Relaxed surfaces of Pd2TeO6Se (Pm)

Miller indices refer to the conventional cell with roughly a = 3.9 Å, b = 6.4 Å, c = 6.1 Å, beta = 98.6°. A slab's termination, or an adsorbate's site, needn't be the most stable one. Unless it was free, the lattice is the bulk crystal's, which may come from another functional.

A (001) slab (18 O, 6 Pd, 3 Se and 3 Te atoms), relaxed in r2SCAN+rVV10 with the first 10 atoms held:
30
Lattice="3.859 0 0 0 6.2855 0 0 0 31.0125" pbc="T T F"
Te 0.686 0 13.38
O 1.864 1.412 13.762
O 1.864 4.873 13.762
O 3.852 0 15.213
Pd 2.667 1.574 15.594
Pd 2.667 4.711 15.594
O 1.45 3.143 15.977
O 3.575 1.802 17.397
O 3.575 4.484 17.397
Se 0.739 3.143 17.633
Te 1.94 0 7.162
O 3.105 1.42 7.482
O 3.105 4.865 7.482
O 1.217 0 8.955
Pd 0.032 1.588 9.336
Pd 0.032 4.697 9.336
O 2.674 3.143 9.731
O 0.931 1.804 11.138
O 0.931 4.481 11.138
Se 1.949 3.143 11.398
Te 3.347 0 19.66
O 0.671 1.414 20.018
O 0.671 4.871 20.018
O 2.66 0 21.483
Pd 1.467 1.574 21.864
Pd 1.467 4.712 21.864
O 0.26 3.143 22.246
O 2.365 1.792 23.664
O 2.365 4.494 23.664
Se 3.35 3.143 23.881

A (012) slab (24 O, 8 Pd, 4 Se and 4 Te atoms), relaxed in r2SCAN+rVV10 with the first 15 atoms held:
40
Lattice="3.859 0 0 -1.1848 14.0343 0 0 0 25.7463" pbc="T T F"
O 1.45 11.383 11.149
O 1.864 6.319 11.19
Pd 2.667 9.808 11.503
O -0.284 13.216 11.825
O -0.007 8.229 11.862
Se 0.739 12.12 12.632
O 1.864 3.219 12.729
Pd 2.667 6.988 12.903
Te 0.686 1.783 13.014
O -0.284 10.813 13.017
O 1.45 5.753 13.943
O 1.864 0.689 13.985
Pd 2.667 4.178 14.298
O -0.284 7.586 14.619
O -0.007 2.599 14.656
O 2.989 0.541 7.141
Te 0.62 13.184 7.485
O 2.371 2.937 8.403
O 1.783 12.046 8.409
Pd 3.687 1.541 8.768
O 0.804 4.915 9.099
O -0.093 13.985 9.099
Se 1.779 3.79 9.817
O 1.868 8.838 9.938
Pd 2.627 12.669 10.116
Te 0.696 7.394 10.201
O 0.633 2.51 10.309
Se 0.72 6.461 15.425
O 0.783 11.552 15.535
Pd 2.67 1.362 15.69
O -0.299 5.183 15.823
Te -0.47 10.176 15.806
O 1.464 0.109 16.74
O 0.622 9.031 16.83
Pd 1.527 12.593 17.099
O 3.58 1.969 17.406
O 2.759 11.066 17.461
Se 0.716 0.867 18.193
Pd 1.411 9.917 18.494
O 2.391 13.604 18.628
